Relaxed structures: In0.1875Ga0.8125As0.1875P0.8125/Al0.875Ga0.125As0.8125P0.1875 on GaAs(001)

Each layer is strained to the substrate's lattice, and an alloy is one quasirandom cell.

A superlattice of the two layers (Al20As23Ga23In5P25), relaxed in r2SCAN:
96
Lattice="7.9917 0 0 0 7.9917 0 0 0 33.2043" pbc="T T T"
Ga 3.991 4.023 0.614
In 0.018 0.022 0.71
Ga 0.007 3.976 0.695
Ga 3.982 7.955 0.667
P 5.959 3.915 1.944
P 2.039 4.004 2.009
P 5.881 0.082 2.059
P 2.112 7.97 2.122
Ga 2.091 2.016 3.366
Ga 5.894 2.034 3.38
Ga 2.044 5.962 3.415
In 5.97 5.958 3.433
As 0.005 2.078 4.672
P 3.983 2.005 4.812
P 0.115 5.904 4.778
P 3.899 5.991 4.872
Ga 3.936 3.995 6.133
Ga 3.973 0 6.184
Ga 0.071 4.009 6.165
In 0.016 7.975 6.212
P 2.03 3.99 7.527
As 5.972 4.007 7.493
P 2.105 7.987 7.632
P 5.884 7.976 7.605
Ga 2.078 2.023 8.863
Ga 5.909 1.986 8.891
Ga 2.041 5.957 8.907
Ga 5.949 5.997 8.938
As 0.017 2.078 10.159
P 0.008 5.907 10.187
P 3.972 2.013 10.282
P 3.986 5.981 10.303
Ga 3.969 0.009 11.609
Ga 0.022 4.019 11.621
Ga 3.981 3.991 11.625
In 0.03 7.965 11.647
P 5.993 3.923 12.898
P 5.883 0.086 12.977
P 2.008 4.01 12.999
P 2.111 7.981 13.076
Ga 2.054 2.011 14.343
Ga 5.937 2.026 14.311
Ga 2.039 5.985 14.386
In 5.971 5.977 14.37
P 4.006 2.02 15.715
As 7.981 1.996 15.701
P 0.099 6.007 15.763
P 3.911 5.984 15.819
Al 4.02 0.023 17.066
Al 0.027 4.04 17.074
Ga 3.977 3.981 17.076
Al 7.971 7.958 17.105
P 5.981 7.982 18.433
As 2.014 0.013 18.476
As 2.002 3.996 18.519
As 5.994 4.011 18.453
Al 5.993 1.953 19.8
Ga 5.942 6.041 19.843
Al 1.999 1.986 19.897
Al 2.053 6.018 19.905
As 7.976 6.015 21.242
As 4.025 1.986 21.257
As 7.963 1.984 21.256
P 4.015 6.016 21.262
Al 4.01 4.041 22.607
Al 7.975 4.003 22.637
Al 4.043 7.956 22.653
Al 7.941 7.99 22.682
As 2.003 4.004 24.035
As 5.985 4.004 24.047
As 2.001 7.988 24.028
P 5.986 7.987 24.04
Al 1.996 1.988 25.45
Al 5.989 1.953 25.407
Al 5.995 6.041 25.411
Al 1.992 6.007 25.454
As 4.009 1.966 26.841
As 4.01 6.026 26.833
As 7.971 1.979 26.859
As 7.971 6.013 26.85
Ga 4.008 4.001 28.199
Al 7.975 4.007 28.246
Al 4.038 7.985 28.302
Al 7.942 7.979 28.308
As 2.021 4.015 29.619
As 5.965 3.998 29.649
As 2 7.971 29.67
P 5.985 7.976 29.686
Al 2.016 2.013 31.014
Al 5.968 1.963 31.023
Al 2.057 5.976 31.091
Ga 5.934 6.011 31.068
As 0.007 2.088 32.368
As 7.987 5.907 32.417
As 3.98 1.978 32.451
P 4.001 6.003 32.477
